Relaxed structures from a DFT study of a neutral P atom on Si's site in clean Si(001)-2×1, with its top layer of Ge

They can include metastable forms and reference structures, such as a clean host or a free molecule. Learned potentials proposed many of the starting structures, and made any amorphous part.

A slab (Ge16H32PSi207, net moment 1 μB), relaxed in r2SCAN+rVV10 with the first 64 atoms held:
256
Lattice="15.3748 0 0 0 15.3748 0 0 0 32.5" pbc="T T F"
H 1.133 1.922 6
H 2.711 1.922 6
H 4.977 1.922 6
H 6.554 1.922 6
H 8.82 1.922 6
H 10.398 1.922 6
H 12.664 1.922 6
H 14.242 1.922 6
H 1.133 5.766 6
H 2.711 5.766 6
H 4.977 5.766 6
H 6.554 5.766 6
H 8.82 5.766 6
H 10.398 5.766 6
H 12.664 5.766 6
H 14.242 5.766 6
H 1.133 9.609 6
H 2.711 9.609 6
H 4.977 9.609 6
H 6.554 9.609 6
H 8.82 9.609 6
H 10.398 9.609 6
H 12.664 9.609 6
H 14.242 9.609 6
H 1.133 13.453 6
H 2.711 13.453 6
H 4.977 13.453 6
H 6.554 13.453 6
H 8.82 13.453 6
H 10.398 13.453 6
H 12.664 13.453 6
H 14.242 13.453 6
Si 0 1.922 6.968
Si 3.844 1.922 6.968
Si 7.687 1.922 6.968
Si 11.531 1.922 6.968
Si 0 5.766 6.968
Si 3.844 5.766 6.968
Si 7.687 5.766 6.968
Si 11.531 5.766 6.968
Si 0 9.609 6.968
Si 3.844 9.609 6.968
Si 7.687 9.609 6.968
Si 11.531 9.609 6.968
Si 0 13.453 6.968
Si 3.844 13.453 6.968
Si 7.687 13.453 6.968
Si 11.531 13.453 6.968
Si 0 0 8.327
Si 3.844 0 8.327
Si 7.687 0 8.327
Si 11.531 0 8.327
Si 0 3.844 8.327
Si 3.844 3.844 8.327
Si 7.687 3.844 8.327
Si 11.531 3.844 8.327
Si 0 7.687 8.327
Si 3.844 7.687 8.327
Si 7.687 7.687 8.327
Si 11.531 7.687 8.327
Si 0 11.531 8.327
Si 3.844 11.531 8.327
Si 7.687 11.531 8.327
Si 11.531 11.531 8.327
Si 1.922 0 9.682
Si 5.766 0 9.687
Si 9.61 0 9.681
Si 13.453 0 9.687
Si 1.922 3.844 9.681
Si 5.765 3.844 9.687
Si 9.609 3.844 9.682
Si 13.453 3.844 9.687
Si 1.922 7.688 9.681
Si 5.766 7.687 9.687
Si 9.61 7.688 9.681
Si 13.453 7.687 9.687
Si 1.921 11.531 9.681
Si 5.765 11.531 9.687
Si 9.609 11.531 9.682
Si 13.453 11.531 9.687
Si 1.921 1.922 11.037
Si 5.765 1.922 11.048
Si 9.61 1.922 11.037
Si 13.453 1.922 11.047
Si 1.921 5.766 11.037
Si 5.765 5.766 11.048
Si 9.61 5.766 11.037
Si 13.453 5.766 11.048
Si 1.922 9.61 11.038
Si 5.765 9.609 11.048
Si 9.61 9.609 11.037
Si 13.453 9.609 11.047
Si 1.92 13.453 11.038
Si 5.765 13.453 11.048
Si 9.61 13.453 11.038
Si 13.454 13.453 11.048
Si 0.006 1.922 12.401
Si 3.837 1.921 12.401
Si 7.694 1.921 12.401
Si 11.526 1.922 12.401
Si 0.006 5.766 12.402
Si 3.837 5.766 12.401
Si 7.694 5.766 12.401
Si 11.526 5.766 12.401
Si 0.005 9.609 12.402
Si 3.837 9.61 12.402
Si 7.694 9.609 12.401
Si 11.526 9.61 12.401
Si 0.006 13.452 12.404
Si 3.836 13.453 12.4
Si 7.694 13.453 12.401
Si 11.526 13.453 12.401
Si 0.006 0.001 13.762
Si 3.83 -0.001 13.76
Si 7.694 -0.001 13.761
Si 11.52 0 13.76
Si 0.012 3.844 13.76
Si 3.836 3.844 13.759
Si 7.701 3.843 13.758
Si 11.526 3.844 13.76
Si 0.006 7.688 13.761
Si 3.83 7.688 13.76
Si 7.694 7.688 13.76
Si 11.519 7.688 13.76
Si 0.011 11.529 13.762
Si 3.836 11.532 13.76
Si 7.701 11.531 13.76
Si 11.526 11.531 13.761
Si 1.918 0 15.141
Si 13.45 0 15.102
Si 1.925 3.843 15.139
Si 5.769 3.843 15.096
Si 9.614 3.843 15.137
Si 13.457 3.844 15.101
Si 1.917 7.688 15.14
Si 5.761 7.689 15.098
Si 9.606 7.689 15.138
Si 13.448 7.688 15.101
Si 1.924 11.53 15.14
Si 5.769 11.534 15.097
Si 9.615 11.532 15.138
Si 13.456 11.529 15.105
Si 5.76 15.373 15.098
Si 9.607 15.373 15.138
Si 5.764 1.921 16.446
Si 5.765 5.765 16.445
Si 5.763 9.613 16.448
Si 1.923 1.923 16.509
Si 9.613 1.92 16.503
Si 13.456 1.923 16.453
Si 1.919 5.765 16.506
Si 9.61 5.765 16.503
Si 13.452 5.766 16.451
Si 1.92 9.609 16.509
Si 9.61 9.611 16.505
Si 13.45 9.606 16.458
Si 1.918 13.452 16.507
Si 5.767 13.453 16.452
Si 9.611 13.453 16.507
Si 13.452 13.453 16.453
Si 3.876 1.924 17.839
Si 7.659 1.916 17.827
Si 11.562 1.92 17.838
Si 15.349 1.921 17.842
Si 3.873 5.768 17.833
Si 7.658 5.765 17.83
Si 11.558 5.767 17.838
Si 15.344 5.764 17.84
Si 3.873 9.613 17.839
Si 7.657 9.62 17.83
Si 11.555 9.607 17.845
Si 15.345 9.608 17.843
Si 15.344 13.449 17.841
Si 3.87 13.453 17.834
Si 7.662 13.45 17.84
Si 11.561 13.451 17.84
Si 3.908 -0.001 19.192
Si 7.666 0.001 19.194
Si 11.599 -0.001 19.199
Si 7.628 3.837 19.182
Si 11.562 3.844 19.194
Si 15.313 3.843 19.201
Si 3.874 3.852 19.197
Si 3.906 7.687 19.193
Si 7.658 7.694 19.176
Si 11.59 7.682 19.206
Si 15.346 7.683 19.201
Si 3.868 11.536 19.198
Si 7.628 11.532 19.204
Si 11.554 11.531 19.202
Si 15.303 11.529 19.203
Si 15.347 15.372 19.2
Si 1.946 -0.001 20.46
Si 9.636 -0.001 20.464
Si 9.585 3.833 20.455
Si 1.905 3.85 20.466
Si 1.947 7.689 20.464
Si 9.612 7.703 20.459
Si 1.895 11.533 20.463
Si 9.589 11.523 20.478
Si 5.757 3.837 20.637
Si 13.429 3.837 20.646
Si 5.795 7.712 20.631
Si 13.475 7.687 20.649
Si 5.74 11.537 20.645
Si 5.79 15.37 20.634
Si 13.421 11.522 20.653
Si 13.477 15.369 20.653
Si 1.924 1.923 21.798
Si 9.616 1.92 21.809
Si 1.95 5.771 21.812
Si 9.593 5.765 21.767
Si 1.912 9.611 21.803
Si 9.578 9.604 21.824
Si 1.92 13.455 21.807
Si 9.611 13.455 21.803
Si 5.759 1.914 22.023
Si 13.453 1.917 22.044
Si 5.798 5.778 22.004
Si 13.444 5.759 22.03
Si 5.762 9.621 22.039
Si 13.445 13.445 22.045
Si 5.767 13.459 22.038
Si 13.425 9.601 22.051
P 7.801 5.761 23.181
Si 3.767 1.793 23.297
Si 11.461 1.76 23.328
Si 0.085 2.045 23.301
Si 7.751 2.069 23.282
Si 0.083 5.636 23.303
Si 3.811 5.905 23.325
Si 11.42 5.879 23.285
Si 11.421 9.426 23.319
Si 3.76 9.485 23.295
Si 0.064 9.73 23.301
Si 7.754 9.697 23.297
Si 0.072 13.317 23.308
Si 7.768 13.344 23.303
Si 11.443 13.548 23.311
Si 3.767 13.586 23.304
Ge 8.626 0.03 24.129
Ge 2.927 3.85 24.109
Ge 10.584 3.82 24.082
Ge 0.937 7.685 24.119
Ge 2.904 11.535 24.113
Ge 10.567 11.49 24.104
Ge 0.939 15.366 24.115
Ge 8.406 7.686 24.462
Ge 8.159 3.957 24.813
Ge 3.319 0.004 24.916
Ge 0.546 3.842 24.91
Ge 10.947 7.626 24.939
Ge 3.324 7.704 24.923
Ge 0.525 11.522 24.913
Ge 8.195 11.52 24.887
Ge 11.006 15.344 24.928

A slab (Ge16H32PSi207, net moment 1 μB), relaxed in r2SCAN+rVV10 with the first 64 atoms held:
256
Lattice="15.3748 0 0 0 15.3748 0 0 0 32.5" pbc="T T F"
H 1.133 1.922 6
H 2.711 1.922 6
H 4.977 1.922 6
H 6.554 1.922 6
H 8.82 1.922 6
H 10.398 1.922 6
H 12.664 1.922 6
H 14.242 1.922 6
H 1.133 5.766 6
H 2.711 5.766 6
H 4.977 5.766 6
H 6.554 5.766 6
H 8.82 5.766 6
H 10.398 5.766 6
H 12.664 5.766 6
H 14.242 5.766 6
H 1.133 9.609 6
H 2.711 9.609 6
H 4.977 9.609 6
H 6.554 9.609 6
H 8.82 9.609 6
H 10.398 9.609 6
H 12.664 9.609 6
H 14.242 9.609 6
H 1.133 13.453 6
H 2.711 13.453 6
H 4.977 13.453 6
H 6.554 13.453 6
H 8.82 13.453 6
H 10.398 13.453 6
H 12.664 13.453 6
H 14.242 13.453 6
Si 0 1.922 6.968
Si 3.844 1.922 6.968
Si 7.687 1.922 6.968
Si 11.531 1.922 6.968
Si 0 5.766 6.968
Si 3.844 5.766 6.968
Si 7.687 5.766 6.968
Si 11.531 5.766 6.968
Si 0 9.609 6.968
Si 3.844 9.609 6.968
Si 7.687 9.609 6.968
Si 11.531 9.609 6.968
Si 0 13.453 6.968
Si 3.844 13.453 6.968
Si 7.687 13.453 6.968
Si 11.531 13.453 6.968
Si 0 0 8.327
Si 3.844 0 8.327
Si 7.687 0 8.327
Si 11.531 0 8.327
Si 0 3.844 8.327
Si 3.844 3.844 8.327
Si 7.687 3.844 8.327
Si 11.531 3.844 8.327
Si 0 7.687 8.327
Si 3.844 7.687 8.327
Si 7.687 7.687 8.327
Si 11.531 7.687 8.327
Si 0 11.531 8.327
Si 3.844 11.531 8.327
Si 7.687 11.531 8.327
Si 11.531 11.531 8.327
Si 1.921 0 9.681
Si 5.765 0 9.687
Si 9.609 0 9.682
Si 13.453 0 9.687
Si 1.922 3.843 9.681
Si 5.766 3.844 9.687
Si 9.61 3.844 9.681
Si 13.453 3.844 9.687
Si 1.922 7.687 9.682
Si 5.765 7.688 9.687
Si 9.609 7.687 9.682
Si 13.453 7.687 9.687
Si 1.922 11.531 9.682
Si 5.766 11.531 9.687
Si 9.61 11.531 9.681
Si 13.453 11.531 9.687
Si 1.922 1.922 11.038
Si 5.765 1.922 11.048
Si 9.61 1.922 11.037
Si 13.453 1.922 11.048
Si 1.921 5.765 11.037
Si 5.765 5.766 11.048
Si 9.61 5.765 11.037
Si 13.453 5.765 11.047
Si 1.921 9.609 11.037
Si 5.765 9.609 11.048
Si 9.61 9.609 11.037
Si 13.453 9.609 11.047
Si 1.92 13.453 11.038
Si 5.765 13.453 11.048
Si 9.61 13.453 11.038
Si 13.454 13.453 11.048
Si 0.006 1.922 12.402
Si 3.837 1.922 12.402
Si 7.694 1.921 12.401
Si 11.526 1.922 12.401
Si 0.006 5.765 12.402
Si 3.837 5.766 12.401
Si 7.694 5.765 12.401
Si 11.526 5.766 12.401
Si 0.006 9.609 12.402
Si 3.837 9.61 12.401
Si 7.694 9.61 12.401
Si 11.525 9.61 12.401
Si 0.006 13.453 12.404
Si 3.836 13.454 12.4
Si 7.694 13.452 12.401
Si 11.527 13.454 12.401
Si 0.011 0.001 13.762
Si 3.836 -0.001 13.76
Si 7.701 -0.001 13.76
Si 11.526 0 13.761
Si 0.006 3.843 13.761
Si 3.83 3.844 13.76
Si 7.694 3.843 13.76
Si 11.519 3.844 13.76
Si 0.012 7.687 13.76
Si 3.836 7.688 13.759
Si 7.701 7.687 13.759
Si 11.526 7.688 13.76
Si 0.006 11.53 13.762
Si 3.83 11.533 13.76
Si 7.694 11.531 13.761
Si 11.52 11.532 13.76
Si 1.924 0.001 15.14
Si 9.615 -0.001 15.138
Si 13.456 0.002 15.105
Si 1.918 3.843 15.14
Si 5.761 3.842 15.098
Si 9.606 3.842 15.138
Si 13.448 3.843 15.101
Si 1.925 7.688 15.139
Si 5.769 7.688 15.096
Si 9.614 7.688 15.137
Si 13.457 7.687 15.101
Si 1.918 11.531 15.141
Si 5.76 11.533 15.098
Si 9.607 11.533 15.138
Si 13.45 11.531 15.102
Si 5.769 15.372 15.097
Si 5.763 1.918 16.447
Si 5.765 5.766 16.446
Si 5.764 9.61 16.445
Si 1.921 1.922 16.509
Si 9.611 1.92 16.505
Si 13.45 1.925 16.457
Si 1.919 5.766 16.506
Si 9.61 5.766 16.503
Si 13.452 5.765 16.452
Si 1.923 9.608 16.509
Si 9.613 9.611 16.503
Si 13.456 9.608 16.453
Si 1.919 13.454 16.507
Si 5.767 13.453 16.453
Si 9.611 13.454 16.507
Si 13.452 13.453 16.453
Si 3.873 1.918 17.838
Si 7.657 1.911 17.829
Si 11.556 1.924 17.845
Si 15.345 1.924 17.842
Si 3.873 5.763 17.834
Si 7.658 5.767 17.831
Si 11.558 5.764 17.838
Si 15.345 5.768 17.84
Si 3.876 9.606 17.839
Si 7.659 9.615 17.827
Si 11.562 9.611 17.838
Si 15.349 9.61 17.841
Si 3.87 13.453 17.834
Si 7.662 13.456 17.84
Si 11.56 13.454 17.841
Si 15.344 13.456 17.842
Si 7.628 0 19.205
Si 11.554 0 19.202
Si 15.303 0.003 19.203
Si 3.906 3.843 19.194
Si 7.658 3.837 19.176
Si 11.59 3.848 19.206
Si 15.346 3.847 19.201
Si 3.874 7.68 19.197
Si 7.629 7.695 19.182
Si 11.562 7.687 19.194
Si 15.314 7.689 19.201
Si 3.908 11.532 19.192
Si 7.666 11.53 19.194
Si 11.6 11.531 19.199
Si 15.347 11.533 19.2
Si 3.868 15.371 19.198
Si 1.895 -0.001 20.463
Si 9.59 0.009 20.478
Si 1.947 3.841 20.463
Si 9.612 3.827 20.459
Si 1.906 7.682 20.466
Si 9.585 7.699 20.456
Si 1.946 11.531 20.46
Si 9.636 11.531 20.463
Si 5.796 3.82 20.631
Si 13.475 3.845 20.649
Si 5.757 7.695 20.637
Si 13.429 7.694 20.645
Si 5.791 11.536 20.635
Si 5.74 15.369 20.645
Si 13.422 0.009 20.653
Si 13.478 11.538 20.652
Si 1.912 1.92 21.805
Si 9.578 1.926 21.825
Si 1.95 5.76 21.809
Si 9.593 5.765 21.767
Si 1.925 9.608 21.8
Si 9.617 9.61 21.81
Si 1.92 13.451 21.804
Si 9.611 13.451 21.802
Si 5.763 1.911 22.04
Si 5.799 5.753 22.004
Si 13.444 5.772 22.029
Si 5.76 9.618 22.023
Si 13.454 9.614 22.044
Si 5.768 13.448 22.038
Si 13.445 13.461 22.044
Si 13.426 1.93 22.051
P 7.802 5.77 23.182
Si 0.063 1.797 23.303
Si 7.755 1.832 23.297
Si 3.762 2.05 23.298
Si 11.423 2.106 23.32
Si 3.81 5.631 23.322
Si 11.42 5.654 23.284
Si 0.084 5.891 23.3
Si 0.084 9.482 23.303
Si 7.752 9.461 23.283
Si 3.769 9.743 23.299
Si 11.462 9.773 23.328
Si 3.767 13.324 23.302
Si 11.443 13.359 23.31
Si 0.073 13.584 23.306
Si 7.769 13.562 23.303
Ge 2.904 0 24.112
Ge 10.569 0.042 24.105
Ge 0.937 3.842 24.118
Ge 2.928 7.686 24.109
Ge 10.585 7.713 24.082
Ge 0.939 11.536 24.116
Ge 8.628 11.5 24.128
Ge 8.409 3.844 24.459
Ge 8.161 7.575 24.815
Ge 0.525 0.004 24.913
Ge 8.198 0.01 24.887
Ge 3.324 3.833 24.922
Ge 10.947 3.907 24.938
Ge 0.547 7.684 24.91
Ge 3.32 11.533 24.916
Ge 11.007 11.564 24.928

A slab (Ge16H32PSi207, net moment 1 μB), relaxed in r2SCAN+rVV10 with the first 64 atoms held:
256
Lattice="15.3748 0 0 0 15.3748 0 0 0 32.5" pbc="T T F"
H 1.133 1.922 6
H 2.711 1.922 6
H 4.977 1.922 6
H 6.554 1.922 6
H 8.82 1.922 6
H 10.398 1.922 6
H 12.664 1.922 6
H 14.242 1.922 6
H 1.133 5.766 6
H 2.711 5.766 6
H 4.977 5.766 6
H 6.554 5.766 6
H 8.82 5.766 6
H 10.398 5.766 6
H 12.664 5.766 6
H 14.242 5.766 6
H 1.133 9.609 6
H 2.711 9.609 6
H 4.977 9.609 6
H 6.554 9.609 6
H 8.82 9.609 6
H 10.398 9.609 6
H 12.664 9.609 6
H 14.242 9.609 6
H 1.133 13.453 6
H 2.711 13.453 6
H 4.977 13.453 6
H 6.554 13.453 6
H 8.82 13.453 6
H 10.398 13.453 6
H 12.664 13.453 6
H 14.242 13.453 6
Si 0 1.922 6.968
Si 3.844 1.922 6.968
Si 7.687 1.922 6.968
Si 11.531 1.922 6.968
Si 0 5.766 6.968
Si 3.844 5.766 6.968
Si 7.687 5.766 6.968
Si 11.531 5.766 6.968
Si 0 9.609 6.968
Si 3.844 9.609 6.968
Si 7.687 9.609 6.968
Si 11.531 9.609 6.968
Si 0 13.453 6.968
Si 3.844 13.453 6.968
Si 7.687 13.453 6.968
Si 11.531 13.453 6.968
Si 0 0 8.327
Si 3.844 0 8.327
Si 7.687 0 8.327
Si 11.531 0 8.327
Si 0 3.844 8.327
Si 3.844 3.844 8.327
Si 7.687 3.844 8.327
Si 11.531 3.844 8.327
Si 0 7.687 8.327
Si 3.844 7.687 8.327
Si 7.687 7.687 8.327
Si 11.531 7.687 8.327
Si 0 11.531 8.327
Si 3.844 11.531 8.327
Si 7.687 11.531 8.327
Si 11.531 11.531 8.327
Si 1.922 0 9.681
Si 5.766 0 9.687
Si 9.609 0 9.681
Si 13.453 -0.001 9.688
Si 1.922 3.843 9.681
Si 5.765 3.843 9.687
Si 9.609 3.843 9.681
Si 13.453 3.844 9.687
Si 1.922 7.688 9.681
Si 5.766 7.688 9.687
Si 9.609 7.688 9.681
Si 13.453 7.688 9.687
Si 1.922 11.531 9.681
Si 5.765 11.532 9.687
Si 9.609 11.531 9.681
Si 13.453 11.532 9.688
Si 1.921 1.922 11.037
Si 5.766 1.921 11.048
Si 9.61 1.921 11.037
Si 13.453 1.921 11.047
Si 1.921 5.766 11.037
Si 5.766 5.766 11.047
Si 9.61 5.766 11.037
Si 13.453 5.766 11.048
Si 1.921 9.61 11.037
Si 5.766 9.61 11.048
Si 9.61 9.61 11.037
Si 13.453 9.61 11.047
Si 1.922 13.453 11.037
Si 5.766 13.453 11.049
Si 9.609 13.453 11.037
Si 13.453 13.453 11.051
Si 0.006 1.921 12.401
Si 3.837 1.921 12.401
Si 7.694 1.92 12.401
Si 11.525 1.921 12.401
Si 0.006 5.765 12.401
Si 3.837 5.766 12.4
Si 7.694 5.765 12.4
Si 11.525 5.766 12.401
Si 0.006 9.61 12.401
Si 3.837 9.611 12.401
Si 7.694 9.61 12.401
Si 11.525 9.611 12.401
Si 0.008 13.453 12.404
Si 3.837 13.453 12.402
Si 7.694 13.453 12.402
Si 11.523 13.453 12.404
Si 0.008 0.001 13.763
Si 3.83 0 13.761
Si 7.696 -0.001 13.761
Si 11.518 0.001 13.763
Si 0.011 3.843 13.759
Si 3.836 3.843 13.759
Si 7.702 3.843 13.758
Si 11.526 3.843 13.759
Si 0.005 7.688 13.759
Si 3.829 7.688 13.758
Si 7.695 7.688 13.758
Si 11.52 7.689 13.759
Si 0.013 11.53 13.763
Si 3.835 11.532 13.761
Si 7.701 11.531 13.761
Si 11.523 11.531 13.763
Si 1.92 0.002 15.144
Si 9.605 0.001 15.144
Si 1.924 3.842 15.138
Si 5.77 3.842 15.094
Si 9.615 3.842 15.137
Si 13.457 3.842 15.099
Si 1.917 7.69 15.138
Si 5.762 7.69 15.095
Si 9.607 7.689 15.138
Si 13.449 7.689 15.099
Si 1.926 11.53 15.144
Si 5.769 11.533 15.098
Si 9.611 11.529 15.144
Si 13.456 11.534 15.1
Si 5.762 15.373 15.098
Si 13.45 15.372 15.1
Si 5.767 1.921 16.447
Si 13.456 1.919 16.448
Si 5.766 5.766 16.44
Si 13.453 5.766 16.447
Si 5.765 9.61 16.447
Si 13.45 9.612 16.448
Si 1.924 1.926 16.513
Si 9.611 1.925 16.512
Si 1.914 5.766 16.501
Si 9.617 5.765 16.501
Si 1.92 9.606 16.512
Si 9.608 9.605 16.513
Si 1.917 13.454 16.51
Si 5.766 13.453 16.451
Si 9.614 13.452 16.51
Si 13.453 13.453 16.455
Si 3.882 1.92 17.841
Si 7.653 1.918 17.839
Si 11.566 1.916 17.837
Si 15.345 1.919 17.84
Si 3.87 5.767 17.821
Si 7.661 5.764 17.821
Si 11.564 5.768 17.838
Si 15.342 5.764 17.838
Si 3.878 9.613 17.839
Si 7.649 9.611 17.841
Si 11.561 9.612 17.84
Si 15.34 9.616 17.837
Si 3.871 13.455 17.835
Si 7.66 13.451 17.835
Si 11.563 13.453 17.846
Si 15.343 13.453 17.846
Si 11.599 0 19.207
Si 15.346 0.002 19.204
Si 11.574 3.84 19.186
Si 15.309 3.841 19.198
Si 3.863 3.857 19.188
Si 7.641 3.853 19.19
Si 3.89 7.678 19.19
Si 7.668 7.674 19.188
Si 11.597 7.69 19.198
Si 15.332 7.691 19.187
Si 3.864 11.535 19.195
Si 7.628 11.533 19.199
Si 11.56 11.53 19.204
Si 15.307 11.531 19.207
Si 3.904 15.373 19.199
Si 7.667 15.371 19.194
Si 9.606 3.828 20.449
Si 1.925 7.704 20.449
Si 1.943 0 20.471
Si 1.901 3.834 20.46
Si 9.63 7.698 20.459
Si 1.899 11.538 20.47
Si 9.589 11.531 20.471
Si 9.633 15.369 20.469
Si 5.793 0.001 20.632
Si 5.746 3.843 20.629
Si 5.786 7.688 20.629
Si 5.738 11.53 20.632
Si 13.479 0.004 20.661
Si 13.432 3.843 20.653
Si 13.474 7.688 20.654
Si 13.427 11.527 20.661
Si 1.931 1.922 21.81
Si 9.616 1.919 21.8
Si 1.926 5.774 21.756
Si 9.605 5.758 21.756
Si 1.915 9.613 21.8
Si 9.601 9.61 21.81
Si 1.921 13.456 21.813
Si 9.61 13.451 21.812
Si 5.773 1.921 22.038
P 5.766 5.765 21.982
Si 13.453 5.765 22.043
Si 5.759 9.61 22.038
Si 5.766 13.453 22.039
Si 13.453 13.453 22.048
Si 13.457 1.93 22.056
Si 13.449 9.602 22.056
Si 7.755 5.638 23.233
Si 3.776 5.893 23.233
Si 3.782 1.767 23.296
Si 11.445 1.796 23.312
Si 7.771 2.044 23.284
Si 0.095 2.057 23.311
Si 0.107 5.647 23.285
Si 11.423 5.883 23.285
Si 3.761 9.487 23.284
Si 11.436 9.474 23.311
Si 0.086 9.735 23.312
Si 7.749 9.763 23.295
Si 0.08 13.327 23.31
Si 7.764 13.328 23.302
Si 3.768 13.578 23.302
Si 11.451 13.578 23.309
Ge 0.94 0.001 24.118
Ge 8.62 0 24.117
Ge 2.973 3.83 24.08
Ge 10.559 3.844 24.106
Ge 0.972 7.686 24.107
Ge 8.558 7.7 24.082
Ge 2.912 11.531 24.116
Ge 10.59 11.53 24.118
Ge 10.991 -0.001 24.911
Ge 0.603 3.865 24.897
Ge 8.151 3.854 24.88
Ge 3.38 7.677 24.88
Ge 10.928 7.665 24.897
Ge 0.541 11.531 24.912
Ge 8.212 11.539 24.913
Ge 3.318 15.366 24.913
